Relaxed structures from a DFT study of an O vacancy in amorphous In-Ga-Zn oxide (In:Ga:Zn = 1:4:1)

They can include metastable forms and reference structures, such as a clean host or a free molecule. Learned potentials proposed many of the starting structures, and made any amorphous part.

A periodic cell (Ga48In12O101Zn12), relaxed in HSE06:
173
Lattice="12.9088 0 0 0 12.9088 0 0 0 12.9088" pbc="T T T"
In 2.981 10.244 0.002
O 7.772 1.946 0.119
In 1.192 0.11 0.303
Ga 7.052 3.902 0.299
O 10.62 9.403 0.354
O 4.929 10.926 0.514
O 6.874 5.908 0.592
O 12.352 1.221 0.686
O 0.189 3.618 0.925
Ga 6.25 9.717 0.935
Zn 10.613 0.252 1.124
Ga 0.817 5.33 1.064
O 12.879 11.439 1.133
Ga 4.548 12.642 1.079
O 7.869 10.621 1.159
Ga 8.807 6.476 1.326
O 10.046 2.224 1.38
O 3.958 2.931 1.443
O 4.192 6.759 1.438
In 11.93 8.056 1.384
O 2.766 12.366 1.432
O 9.435 4.829 1.888
O 2.427 9.63 1.891
Ga 11.832 2.63 1.994
O 7.032 3.522 2.09
O 0.565 6.818 2.077
Ga 5.979 6.909 2.137
O 7.732 7.577 2.317
O 10.361 7.155 2.42
O 5.454 8.827 2.384
Ga 0.871 10.531 2.477
Ga 8.861 3.174 2.568
O 4.923 0.438 2.71
O 9.612 12.555 2.698
Ga 2.712 3.091 2.782
O 1.862 4.714 2.812
Ga 8.5 11.091 2.914
In 5.544 2.46 3.007
Zn 3.446 5.88 3.064
Ga 3.666 8.982 3.051
O 12.751 9.132 3.071
O 11.688 4.015 3.218
Ga 10.661 5.526 3.345
O 1.876 1.576 3.356
O 11.954 1.302 3.494
Zn 2.958 12.819 3.487
O 5.354 6.08 3.649
Ga 0.678 7.615 3.777
O 6.93 11.197 3.85
O 2.684 7.603 3.89
O 1.423 11.575 3.859
O 9.423 9.938 3.959
Ga 10.71 0.074 4.118
O 4.051 3.479 4.055
In 8.966 7.937 4.108
Zn 0.39 4.622 4.247
Zn 5.887 12.675 4.342
O 12.219 6.261 4.428
Zn 6.173 9.521 4.408
O 4.266 10.068 4.387
O 9.194 5.843 4.503
Ga 0.512 1.517 4.603
O 6.506 1.573 4.655
O 11.6 11.508 4.674
In 8.449 2.254 4.962
O 7.085 7.989 5.129
O 4.062 12.706 5.305
O 0.547 3.128 5.435
Ga 5.894 6.569 5.355
Ga 0.462 11.349 5.454
O 9.794 0.712 5.591
O 0.802 7.869 5.635
O 10.534 8.323 5.594
Ga 10.662 10.15 5.58
Ga 3.948 4.203 5.774
O 2.567 5.445 5.86
Ga 2.743 7.297 5.859
Ga 3.66 10.958 5.88
O 0.596 0.273 6
Ga 11.853 7.157 6.092
O 4.564 7.625 6.066
O 5.604 4.9 6.18
Ga 9.008 5.397 6.273
O 8.301 3.693 6.426
O 1.964 10.602 6.401
Zn 4.381 1.249 6.61
O 3.145 2.85 6.729
O 12.399 10.245 6.663
O 10.673 5.851 6.85
O 9.518 10.962 6.87
Ga 1.421 3.388 7.041
O 4.829 10.419 7.18
Ga 9.906 12.745 7.268
O 7.653 6.041 7.384
Ga 0.913 9.283 7.381
O 5.757 2.405 7.542
Ga 6.722 4.037 7.546
O 2.322 7.99 7.622
Zn 5.234 8.551 7.627
Ga 0.313 0.389 7.818
O 0.363 4.707 7.756
O 12.448 7.633 7.906
O 11.481 0.069 8.243
O 8.629 0.853 8.159
Zn 11.344 4.704 8.157
O 0.848 2.113 8.314
O 4.418 0.219 8.385
In 1.329 6.352 8.384
O 10.929 2.92 8.636
In 8.61 10.085 8.581
O 9.403 8.124 8.729
Ga 5.037 11.45 8.691
Ga 7.822 7.122 8.835
O 6.912 8.738 8.759
O 6.871 11.381 9.005
Ga 9.24 2.341 9.067
O 8.068 3.698 9.07
O 4.55 7.515 9.141
Ga 11.048 7.46 9.095
O 1.427 12.635 9.124
Ga 5.164 1.774 9.158
O 5.745 4.6 9.156
O 2.793 5.133 9.314
O 1.344 9.735 9.253
Ga 12.477 2.666 9.556
Ga 4.458 5.767 9.635
O 9.421 11.69 9.616
Ga 7.874 12.782 9.716
O 10.906 5.758 9.755
In 3.05 8.706 9.857
Zn 2.165 1.228 10.123
O 4.491 10.303 10.055
O 6.638 1.28 10.161
O 3.766 2.273 10.243
Ga 1.036 11.234 10.222
O 1.245 7.06 10.376
Ga 7.098 4.352 10.479
O 7.4 6.312 10.472
Zn 6.277 9.601 10.531
In 10.967 12.766 10.451
O 9.431 1.417 10.715
O 11.343 8.293 10.732
O 12.461 1.284 10.779
O 0.331 3.802 10.767
Zn 1.693 5.077 10.902
O 12.27 11.21 10.954
O 8.548 9.648 11.26
O 4.737 6.161 11.491
Ga 0.036 7.715 11.543
O 7.471 12.231 11.621
In 10.637 5.307 11.743
O 5.855 3.631 11.846
Ga 9.841 8.515 11.827
O 2.004 11.614 11.752
O 8.479 4.187 11.917
Ga 6.413 6.845 11.942
Ga 6.696 0.947 11.983
O 11.02 3.339 12.035
O 3.095 8.44 11.963
O 1.861 1.797 12.127
Ga 12.841 2.61 12.223
Ga 9.405 2.502 12.294
In 3.917 2.635 12.294
O 6.235 8.635 12.314
Ga 8.678 11.116 12.404
O 9.43 6.867 12.527
O 10.318 11.982 12.539
O 5.001 0.841 12.633
O 2.206 5.445 12.728
O 12.304 6.328 12.681
Ga 3.472 6.786 12.693
O 0.29 9.064 12.747
Ga 11.96 10.572 12.657

A periodic cell (Ga48In12O101Zn12), relaxed in r2SCAN:
173
Lattice="12.9088 0 0 0 12.9088 0 0 0 12.9088" pbc="T T T"
O 8.159 1.4 0.211
O 10.821 9.341 0.337
In 1.63 0.218 0.498
O 4.674 10.902 0.517
Ga 7.35 4.064 0.578
O 6.848 5.922 0.625
O 12.714 1.266 0.725
Ga 6.12 9.802 0.87
Zn 11.181 0.1 0.991
O 0.221 3.702 0.953
Ga 4.176 12.638 1.023
Ga 0.85 5.422 1.088
O 7.763 10.707 1.104
O 10.28 1.974 1.241
O 12.781 11.524 1.157
Ga 8.865 6.559 1.296
O 4.237 6.717 1.41
O 3.876 2.969 1.525
In 11.865 7.957 1.526
O 8.931 4.722 1.624
Ga 11.876 2.678 1.965
O 7.022 2.849 1.968
O 2.379 9.88 1.957
Ga 8.601 1.713 2.108
O 0.666 6.951 2.088
Ga 5.985 6.998 2.134
O 7.714 7.709 2.194
O 10.274 7.069 2.425
O 5.397 8.897 2.372
Ga 0.725 10.61 2.534
O 4.589 0.327 2.755
Ga 2.594 3.177 2.831
O 1.786 4.803 2.846
O 9.209 12.832 2.771
Ga 8.358 11.119 2.895
In 5.364 2.395 3.044
Zn 3.518 5.834 3.033
Ga 3.64 9.109 3.043
O 11.445 4.109 3.1
O 12.697 9.168 3.125
Ga 9.615 4.351 3.316
O 11.882 1.318 3.44
O 1.813 1.62 3.382
O 5.455 6.058 3.626
O 9.064 2.591 3.736
Zn 2.88 0.009 3.761
O 2.855 7.566 3.769
Ga 0.858 7.767 3.84
O 9.402 9.978 3.83
O 6.82 11.145 3.877
O 1.357 11.692 3.862
In 9.007 7.876 3.965
Ga 10.552 0.199 4.123
O 3.973 3.625 4.09
Zn 0.071 4.747 4.134
Zn 5.677 12.539 4.327
O 8.885 5.652 4.435
Zn 6.115 9.465 4.498
O 4.195 10.127 4.466
O 11.49 11.589 4.54
Ga 0.393 1.596 4.583
O 6.345 1.429 4.668
O 12.723 6.507 4.757
O 7.175 7.971 5.074
O 0.46 3.251 5.331
Ga 5.994 6.55 5.331
Ga 0.34 11.459 5.433
O 3.986 12.754 5.436
O 10.422 8.31 5.512
O 1.375 8.541 5.501
Ga 10.58 10.174 5.48
In 8.132 1.882 5.567
O 9.757 0.596 5.721
Ga 3.893 4.325 5.844
Ga 2.922 7.523 5.806
O 0.469 0.38 5.976
O 4.736 7.73 6.035
Ga 3.556 10.992 5.982
O 2.631 5.682 6.106
Ga 11.644 7.109 6.089
O 5.585 4.945 6.244
Ga 8.891 5.348 6.239
O 8.214 3.663 6.518
O 12.319 10.234 6.507
O 1.856 10.981 6.597
Zn 4.337 1.315 6.689
O 3.086 2.912 6.705
O 10.601 5.705 6.708
O 9.493 10.866 6.88
Ga 1.319 3.376 6.969
O 4.779 10.409 7.208
Ga 0.947 9.38 7.251
O 7.629 6.041 7.434
Ga 9.915 12.604 7.434
O 5.804 2.412 7.541
Ga 6.701 4.103 7.651
O 12.466 7.61 7.732
O 2.429 8.093 7.682
Zn 5.301 8.565 7.663
Ga 0.38 0.39 7.83
O 0.336 4.701 7.763
O 8.585 0.965 8.03
Zn 11.329 4.733 8.145
In 1.477 6.311 8.131
O 11.557 0.024 8.276
O 0.842 2.137 8.276
O 4.435 0.274 8.453
O 10.966 2.932 8.613
O 9.481 8.098 8.747
In 8.591 10.066 8.698
Ga 5.035 11.473 8.704
O 6.952 8.695 8.829
O 6.883 11.485 8.803
Ga 7.921 7.08 8.91
Ga 9.273 2.377 9.031
O 8.116 3.744 9.132
Ga 11.182 7.505 9.093
Ga 5.229 1.822 9.199
O 1.221 9.793 9.187
O 1.525 12.718 9.151
O 5.758 4.509 9.282
O 2.873 5.184 9.256
O 4.679 7.584 9.293
O 9.442 11.841 9.407
Ga 12.508 2.688 9.563
Ga 7.824 12.836 9.65
Ga 4.527 5.779 9.664
O 10.941 5.794 9.729
In 2.902 8.668 9.744
O 4.36 10.308 9.998
Zn 2.27 1.28 10.175
O 6.7 1.37 10.242
O 1.24 7.074 10.239
Ga 1.071 11.298 10.198
O 3.866 2.359 10.286
O 7.451 6.24 10.52
Zn 5.843 9.181 10.457
In 11.017 12.779 10.455
O 9.492 1.409 10.64
Ga 7.154 4.234 10.619
O 0.383 3.843 10.748
O 11.482 8.335 10.714
O 12.524 1.309 10.792
Zn 1.719 5.14 10.807
O 12.283 11.204 10.906
O 8.759 9.712 11.193
O 4.809 6.006 11.524
Ga 0.155 7.736 11.542
O 7.431 12.171 11.488
In 10.711 5.282 11.731
Ga 9.965 8.525 11.801
O 2.016 11.644 11.755
O 3.215 8.321 11.856
O 11.145 3.32 12.048
O 8.591 4.028 11.963
Ga 6.451 6.801 11.964
Ga 6.743 0.891 12.072
O 1.997 1.92 12.101
O 6.104 3.514 12.095
Ga 0.114 2.628 12.229
Ga 9.567 2.385 12.266
O 6.24 8.614 12.292
In 4.07 2.721 12.353
Ga 8.665 11.159 12.368
O 9.474 6.872 12.46
O 10.341 11.967 12.531
O 0.578 9.174 12.622
Ga 12.107 10.536 12.603
O 2.194 5.448 12.683
O 12.355 6.401 12.699
Ga 3.532 6.698 12.669
O 5.083 0.874 12.797
In 2.725 10.037 12.818

A periodic cell (Ga48In12O101Zn12), relaxed in HSE06:
173
Lattice="12.9088 0 0 0 12.9088 0 0 0 12.9088" pbc="T T T"
O 8.166 1.407 0.209
O 10.863 9.325 0.341
In 1.644 0.221 0.483
O 4.682 10.902 0.514
Ga 7.347 4.065 0.57
O 6.843 5.922 0.626
O 12.738 1.271 0.732
O 0.213 3.708 0.946
Ga 6.124 9.8 0.867
Zn 11.21 0.101 0.965
Ga 4.186 12.632 1.028
Ga 0.847 5.42 1.083
O 7.766 10.703 1.118
O 12.806 11.522 1.14
O 10.293 1.961 1.23
Ga 8.858 6.558 1.301
O 4.237 6.746 1.389
O 3.884 2.955 1.522
In 11.855 7.943 1.548
O 8.927 4.729 1.624
O 2.397 9.894 1.937
Ga 11.876 2.677 1.962
O 7.029 2.847 1.958
Ga 8.612 1.715 2.096
O 0.629 6.919 2.113
Ga 5.977 6.998 2.131
O 7.706 7.693 2.203
O 10.256 7.08 2.433
O 5.398 8.901 2.368
Ga 0.745 10.611 2.517
O 4.588 0.323 2.756
Ga 2.619 3.17 2.842
O 1.807 4.791 2.835
O 9.193 12.841 2.793
Ga 8.353 11.124 2.908
In 5.377 2.382 3.024
Zn 3.49 5.874 2.999
Ga 3.641 9.119 3.035
O 11.45 4.109 3.091
O 12.721 9.169 3.104
Ga 9.626 4.369 3.305
O 11.875 1.324 3.447
O 1.81 1.63 3.397
O 5.422 6.061 3.612
O 9.08 2.609 3.71
Zn 2.875 0.019 3.765
O 2.836 7.59 3.757
O 9.39 9.973 3.838
Ga 0.848 7.769 3.85
O 6.825 11.15 3.894
O 1.352 11.688 3.856
In 8.996 7.875 3.973
Ga 10.547 0.204 4.128
O 3.995 3.57 4.1
Zn 0.07 4.756 4.131
Zn 5.682 12.551 4.332
O 8.898 5.647 4.445
Zn 6.115 9.468 4.49
O 4.193 10.128 4.46
O 6.387 1.43 4.623
Ga 0.386 1.603 4.586
O 11.475 11.595 4.553
O 12.712 6.512 4.767
O 7.159 7.954 5.061
O 0.448 3.254 5.331
Ga 5.967 6.546 5.314
Ga 0.338 11.46 5.423
O 3.988 12.757 5.44
In 8.151 1.916 5.508
O 10.418 8.309 5.508
O 1.373 8.525 5.51
Ga 10.576 10.172 5.481
O 9.742 0.614 5.721
Ga 3.896 4.313 5.833
Ga 2.914 7.509 5.806
O 0.459 0.377 5.974
O 4.723 7.725 6.032
Ga 3.562 10.994 5.973
O 2.641 5.672 6.085
Ga 11.629 7.105 6.099
O 5.584 4.944 6.234
Ga 8.884 5.336 6.246
O 8.198 3.653 6.516
O 12.326 10.231 6.493
O 1.86 10.973 6.573
Zn 4.29 1.315 6.721
O 3.063 2.92 6.704
O 10.59 5.701 6.718
O 9.496 10.871 6.882
Ga 1.302 3.39 6.967
Ga 0.955 9.386 7.24
O 4.785 10.412 7.196
Ga 9.905 12.61 7.428
O 7.641 6.026 7.451
O 5.771 2.419 7.56
Ga 6.688 4.095 7.655
O 12.447 7.609 7.738
O 2.417 8.083 7.685
Zn 5.295 8.566 7.658
Ga 0.356 0.406 7.825
O 0.339 4.726 7.755
O 8.594 0.937 8.07
In 1.47 6.322 8.149
Zn 11.335 4.744 8.159
O 11.539 0.029 8.276
O 0.799 2.151 8.26
O 4.44 0.26 8.463
O 10.947 2.951 8.644
In 8.59 10.058 8.678
Ga 5.046 11.463 8.695
O 9.476 8.103 8.756
O 6.956 8.691 8.823
O 6.89 11.468 8.81
Ga 7.92 7.079 8.914
Ga 9.264 2.363 9.049
O 8.086 3.709 9.139
Ga 11.176 7.515 9.102
O 1.501 12.739 9.146
Ga 5.244 1.795 9.213
O 1.243 9.811 9.17
O 5.764 4.545 9.278
O 2.866 5.204 9.267
O 4.668 7.594 9.285
O 9.446 11.804 9.428
Ga 12.488 2.671 9.577
Ga 4.521 5.793 9.662
O 10.947 5.806 9.744
In 2.902 8.677 9.736
Ga 7.837 12.808 9.66
O 4.364 10.304 9.98
Zn 2.28 1.274 10.186
O 1.232 7.083 10.239
Ga 1.074 11.307 10.187
O 6.704 1.332 10.254
O 3.889 2.334 10.304
O 7.456 6.247 10.529
Zn 5.841 9.179 10.452
In 11.012 12.76 10.454
Ga 7.147 4.247 10.619
O 9.507 1.399 10.654
O 0.39 3.821 10.745
O 11.485 8.338 10.72
O 12.499 1.303 10.807
Zn 1.703 5.144 10.811
O 12.295 11.208 10.907
O 8.764 9.688 11.236
O 4.804 6.032 11.516
Ga 0.157 7.742 11.546
O 7.453 12.153 11.502
In 10.725 5.292 11.736
O 2.026 11.65 11.74
O 3.214 8.344 11.841
Ga 9.982 8.516 11.821
O 8.582 4.023 11.963
Ga 6.449 6.801 11.969
Ga 6.764 0.862 12.078
O 2.004 1.918 12.101
O 11.143 3.338 12.054
O 6.093 3.539 12.091
Ga 0.116 2.628 12.232
Ga 9.57 2.394 12.261
O 6.235 8.612 12.293
In 4.095 2.69 12.36
Ga 8.681 11.14 12.384
O 9.492 6.865 12.476
O 10.353 11.95 12.536
O 0.607 9.182 12.6
Ga 12.136 10.525 12.597
O 2.181 5.489 12.68
O 12.356 6.412 12.699
Ga 3.528 6.724 12.653
O 5.111 0.864 12.814
In 2.736 10.053 12.803
